Relaxed surfaces of Ta5Al3C (P63/mcm)

Miller indices refer to the conventional cell with roughly a = 7.8 Å, c = 5.4 Å. A slab's termination, or an adsorbate's site, needn't be the most stable one. Unless it was free, the lattice is the bulk crystal's, which may come from another functional.

A (21-31) slab (30 Al, 10 C and 50 Ta atoms), relaxed in r2SCAN with the first 30 atoms held:
90
Lattice="9.4075 0 0 2.8027 12.8603 0 0 0 25.9981" pbc="T T F"
Ta 5.241 3.805 10.929
Al 8.064 9.084 10.944
Ta 5.998 6.924 11.01
Al 4.862 11.595 11.043
Ta 10.709 8.648 11.271
Ta 2.996 1.554 11.38
Ta 6.205 0.698 11.653
Al 7.872 5.015 11.671
C 4.504 5.608 12.035
Al 10.544 6.201 12.398
Ta 2.803 10.518 12.417
Ta 6.012 9.662 12.689
Ta 7.706 2.567 12.799
Al 6.949 12.481 13.027
Al 0.943 2.132 13.125
Ta 3.009 4.291 13.059
Ta 3.767 7.411 13.14
C 6.005 7.477 13.181
Ta 8.243 7.543 13.222
Al 11.067 12.822 13.236
Al 5.062 2.473 13.335
Ta 9.001 10.663 13.303
Ta 4.304 12.387 13.563
Ta 5.998 5.292 13.673
Ta 9.208 4.436 13.945
Al 10.874 8.753 13.963
C 7.506 9.346 14.327
Ta 3.003 1.396 14.709
Al 4.139 9.939 14.691
Ta 6.212 0.54 14.981
Al 7.398 11.934 7.71
Ta 6.463 2.856 7.798
C 10.53 10.954 7.994
Ta 9.445 2.288 8.336
Al 10.489 5.024 8.325
Al 7.15 7.532 8.437
Ta 4.379 7.845 8.367
C 0.129 0.083 8.476
Al 5.134 5.252 8.535
Ta 7.393 0.064 8.641
Al 1.772 7.94 8.594
Ta 9.083 9.848 8.696
Ta 2.213 0.131 8.821
Ta 7.791 4.777 8.936
Ta 3.044 3.266 8.96
Ta 2.888 10.788 9.033
Ta 5.94 9.909 9.142
Al 4.891 1.286 9.251
C 1.515 1.934 9.797
Ta 9.205 6.748 10.053
Al 7.553 2.462 10.167
Ta 3.071 6.025 10.348
Ta 7.523 11.682 10.414
Ta 9.467 0.585 10.83
Al 4.004 8.806 10.758
Al 10.2 11.298 10.844
Ta 10.157 3.712 10.891
C 2.99 3.768 10.971
Ta 1.366 6.25 15.143
Al 7.112 3.382 15.308
Ta 6.065 8.057 15.437
Ta 6.768 11.145 15.364
C 9.034 11.216 15.401
Ta 9.17 1.53 15.505
Al 1.778 3.605 15.477
Al 4.066 5.982 15.474
Ta 11.273 11.264 15.47
Al 8.058 6.19 15.662
Ta 4.454 3.324 15.907
Ta 8.982 8.982 16.023
Al 4.456 12.439 16.183
Ta 2.722 8.215 16.322
C 7.75 0.237 16.549
Al 4.369 0.84 17.09
Ta 9.139 4.108 17.179
Ta 6.062 5.058 17.215
Ta 9.074 11.796 17.421
Ta 4.35 10.086 17.455
Ta 1.891 2.037 17.624
Ta 7.011 2.005 17.559
Ta 2.716 5.015 17.565
Al 10.006 6.885 17.726
C 9.179 2.096 17.912
Ta 7.316 7.364 17.946
Al 7.047 9.995 17.913
Al 4.588 7.25 17.969
Ta 12.025 12.733 18.031
Al 11.007 10.004 18.053
Al 4.424 3.079 18.629
Ta 5.542 12.208 18.567

A (21-32) slab (36 Al, 12 C and 60 Ta atoms), relaxed in r2SCAN:
108
Lattice="9.4075 0 0 3.4023 16.0526 0 0 0 25.3066" pbc="T T F"
Ta 7.742 4.319 7.518
Al 4.963 4.509 7.596
Al 7.635 8.109 7.552
Al 3.068 10.905 7.656
Al 1.015 4.657 7.838
Ta 10.364 12.543 7.805
C 9.385 0.105 7.881
Ta 9.998 9.498 7.935
Al 8 11.366 7.909
Ta 3.288 13.963 7.952
C 1.912 7.971 8.17
Ta 2.026 0.119 8.338
Ta 10.705 16.047 8.342
Al 5.018 8.615 8.552
Ta 9.331 2.199 8.667
Ta 3.097 2.85 8.665
Ta 3.122 6.418 8.737
Al 4.708 0.691 8.785
Ta 5.516 11.29 8.785
Ta 6.431 6.19 9.084
Ta 8.111 13.924 9.112
Ta 9.591 7.083 9.421
Ta 6.417 2.834 9.46
Al 5.422 13.784 9.493
Al 10.668 13.965 9.929
C 7.928 1.164 9.962
Al 8.451 4.61 10.045
Ta 2.459 9.203 10.031
C 9.653 9.239 9.974
Ta 7.364 9.356 10.089
Al 4.421 4.705 10.315
Ta 3.335 12.269 10.291
Ta 9.597 11.455 10.424
Ta 3.393 15.629 10.409
Ta 1.747 4.319 10.457
Al 1.723 1.671 10.591
Ta 4.864 7.343 11.035
Ta 6.689 15.54 10.958
Al 4.797 10.093 11.141
Ta 6.355 0.248 11.24
Al 2.195 6.836 11.325
Ta 6.647 12.081 11.349
Al 7.509 7.018 11.552
C 6.336 2.395 11.659
Ta 8.55 2.363 11.689
Ta 4.138 2.411 11.814
C 8.125 10.482 11.755
Al 8.664 13.853 11.881
Ta 9.584 8.799 12.114
Al 4.663 13.959 12.144
Ta 6.385 4.541 12.204
Al 11.512 10.838 12.322
Ta 9.561 5.436 12.357
Ta 11.359 13.528 12.385
Ta 1.651 0.488 12.922
Ta 3.449 8.581 12.95
Al 1.498 3.178 12.985
Ta 6.624 9.476 13.103
Al 8.346 0.057 13.163
Ta 3.425 5.217 13.192
Al 4.346 0.164 13.426
Ta 8.872 11.606 13.492
C 4.884 3.534 13.552
C 6.674 11.621 13.648
Ta 4.459 11.654 13.617
Al 5.501 6.999 13.754
Ta 6.363 1.935 13.958
Al 10.814 7.181 13.982
Ta 6.655 13.769 14.067
Al 8.213 3.923 14.166
Ta 8.145 6.673 14.271
Ta 9.723 14.529 14.348
Al 11.287 12.346 14.715
Ta 11.263 9.698 14.85
Ta 3.413 2.562 14.883
Ta 3.612 14.44 14.898
Ta 9.674 1.747 15.015
Al 8.588 9.311 14.992
Ta 5.645 4.66 15.217
Ta 1.143 4.814 15.276
C 3.357 4.777 15.333
Al 4.558 9.407 15.262
C 5.082 12.852 15.345
Al 2.342 0.051 15.378
Al 7.587 0.232 15.814
Ta 6.592 11.183 15.847
Ta 3.419 6.933 15.885
Ta 4.899 0.093 16.195
Ta 6.579 7.826 16.222
Ta 7.494 2.727 16.521
Al 8.302 13.326 16.522
Ta 9.888 7.599 16.57
Ta 9.913 11.167 16.642
Ta 3.679 11.817 16.639
Al 7.992 5.402 16.754
Ta 10.983 13.898 16.969
Ta 5.707 14.022 16.965
C 1.69 6.045 17.136
Ta 0.314 0.054 17.354
Al 5.009 2.65 17.398
Ta 3.012 4.518 17.372
C 3.625 13.911 17.426
Ta 2.646 1.474 17.502
Al 2.587 9.36 17.469
Al 9.942 3.111 17.651
Al 8.047 9.508 17.711
Al 5.374 5.908 17.755
Ta 5.268 9.698 17.789

A (11-21) slab (24 Al, 8 C and 40 Ta atoms), relaxed in r2SCAN with the first 25 atoms held:
72
Lattice="9.4075 0 0 -0.1999 9.4054 0 0 0 27.2268" pbc="T T F"
Ta 2.996 0.828 12.096
Ta 0.764 3.013 12.096
C 3.003 3.067 12.152
Ta 5.241 3.121 12.207
Ta 3.009 5.306 12.207
Ta 9.208 6.202 12.152
Ta 6.005 9.337 12.152
Ta 5.998 6.127 13.046
Al 7.872 4.114 13.222
Al 3.946 7.957 13.222
Al 8.064 8.238 13.508
Ta 7.706 1.465 13.719
C 4.504 4.601 13.719
Ta 1.301 7.736 13.719
Al 0.943 0.964 13.93
Al 5.062 1.244 14.216
Al 1.136 5.087 14.216
Ta 3.009 3.074 14.391
Ta 5.998 3.895 15.23
Ta 3.767 6.08 15.23
Ta 9.208 2.999 15.286
C 6.005 6.134 15.286
Ta 8.243 6.189 15.342
Ta 6.012 8.373 15.342
Ta 2.803 9.269 15.286
Al 4.346 4.44 7.441
Ta 3.94 1.794 7.62
Ta 1.71 3.977 7.62
Al 8.46 4.57 7.863
C 7.517 7.679 7.917
Al 4.389 8.555 7.863
Ta 6.195 6.328 8.418
Ta 6.217 3.04 8.839
Ta 2.907 6.28 8.839
C 0.082 0.084 8.916
Ta 7.346 0.022 8.982
Ta -0.134 7.345 8.982
Ta 2.256 0.139 9.189
Ta 0.091 2.258 9.189
Ta 3.016 3.08 9.876
Al 4.887 1.022 10.03
Al 0.918 4.908 10.03
Al 4.948 5.054 10.322
Ta 7.642 4.691 10.495
Ta 4.527 7.74 10.495
C 1.505 1.537 10.653
Al 7.202 7.357 10.827
Al 7.532 2.043 11.057
Al 1.883 7.574 11.057
Ta 0.012 0.013 11.306
Ta 8.98 9.173 16.098
Al 7.123 1.634 16.348
Al 1.482 7.156 16.348
Al 1.828 1.868 16.567
C 7.517 7.678 16.818
Ta 4.496 1.384 16.918
Ta 1.288 4.525 16.918
Al 3.994 4.079 17.109
Al 7.998 4.291 17.535
Ta 6.011 6.14 17.452
Al 4.12 8.087 17.535
Ta 9.008 6.983 18.191
Ta 6.79 9.154 18.191
Ta 9.179 1.867 18.279
Ta 1.671 9.217 18.279
Ta 6.059 2.677 18.62
Ta 2.548 6.114 18.62
C 8.966 9.158 18.586
Ta 2.662 2.719 19.005
Al 4.386 0.581 19.522
Al 0.487 4.398 19.522
Al 4.604 4.703 19.593

A (10-12) slab (30 Al, 10 C and 50 Ta atoms), relaxed in r2SCAN:
90
Lattice="7.7624 0 0 0 14.4571 0 0 0 27.2565" pbc="T T F"
Al 5.442 9.214 7.723
Al 6.139 2.038 7.799
C 7.08 12.432 8.048
Ta 0.397 3.845 8.282
Al 0.865 6.608 8.255
Ta 3.63 11.175 8.253
Ta 0.878 1.129 8.44
Ta 3 8.35 8.451
Al 3.132 14.005 8.522
Ta 3.549 2.176 8.93
Ta 6.013 13.927 8.868
Ta 5.789 6.853 8.997
Ta 0.106 9.042 9.068
Al 5.498 4.129 9.357
Al 6.138 11.25 9.443
Ta 0.866 12.522 9.362
Ta 2.931 5.213 9.51
C 3.874 7.134 9.901
C 7.753 14.398 9.991
Al 2.262 10.265 10.264
Al 1.55 3.052 10.422
Ta 7.752 5.238 10.578
Ta 3.914 12.372 10.622
Ta 6.87 1.974 10.691
Ta 4.757 9.176 10.655
Al 4.54 0.541 11.049
Ta 1.788 0.479 11.225
Ta 2.052 7.692 11.187
Al 7.029 7.763 11.291
Ta 3.932 3.118 11.493
Ta 7.719 10.328 11.503
Ta 4.768 6.244 11.772
Ta 6.823 13.502 11.814
Al 2.264 5.142 12.235
Al 1.61 12.378 12.177
C 7.73 0.952 12.42
C 3.852 8.173 12.384
Al 6.202 4.03 12.564
Al 5.438 11.246 12.586
Ta 0.887 2.903 13.1
Ta 2.97 10.138 13.077
Ta 7.73 6.106 13.23
Ta 3.928 13.377 13.173
Al 3.182 1.465 13.628
Ta 5.918 1.465 13.628
Al 0.66 8.694 13.628
Ta 5.65 8.694 13.628
Ta 7.73 11.282 14.027
Ta 3.928 4.011 14.084
Ta 0.887 0.028 14.156
Ta 2.97 7.25 14.18
Al 5.438 6.142 14.671
Al 6.202 13.358 14.693
C 7.73 1.978 14.837
C 3.852 9.215 14.873
Al 2.264 12.246 15.021
Al 1.61 5.01 15.08
Ta 6.823 3.885 15.442
Ta 4.768 11.144 15.485
Ta 7.719 7.06 15.753
Ta 3.932 14.27 15.763
Ta 1.788 2.452 16.032
Al 7.029 9.625 15.966
Ta 2.052 9.695 16.07
Al 4.54 2.39 16.207
Ta 6.87 0.957 16.566
Ta 3.914 5.016 16.634
Ta 4.757 8.212 16.602
Ta 7.752 12.15 16.679
Al 1.55 14.336 16.834
Al 2.262 7.122 16.993
C 7.753 2.99 17.265
C 3.874 10.254 17.355
Ta 2.931 12.175 17.746
Al 6.138 6.138 17.814
Ta 0.866 4.866 17.895
Al 5.498 13.259 17.899
Ta 0.106 8.346 18.189
Ta 3.549 0.755 18.326
Ta 5.789 10.535 18.26
Ta 6.013 3.461 18.388
Al 3.132 3.383 18.735
Ta 0.878 1.802 18.816
Ta 3 9.038 18.805
Ta 3.63 6.213 19.003
Al 0.865 10.78 19.001
Ta 0.397 13.543 18.975
C 7.08 4.956 19.209
Al 6.139 0.893 19.457
Al 5.442 8.174 19.533
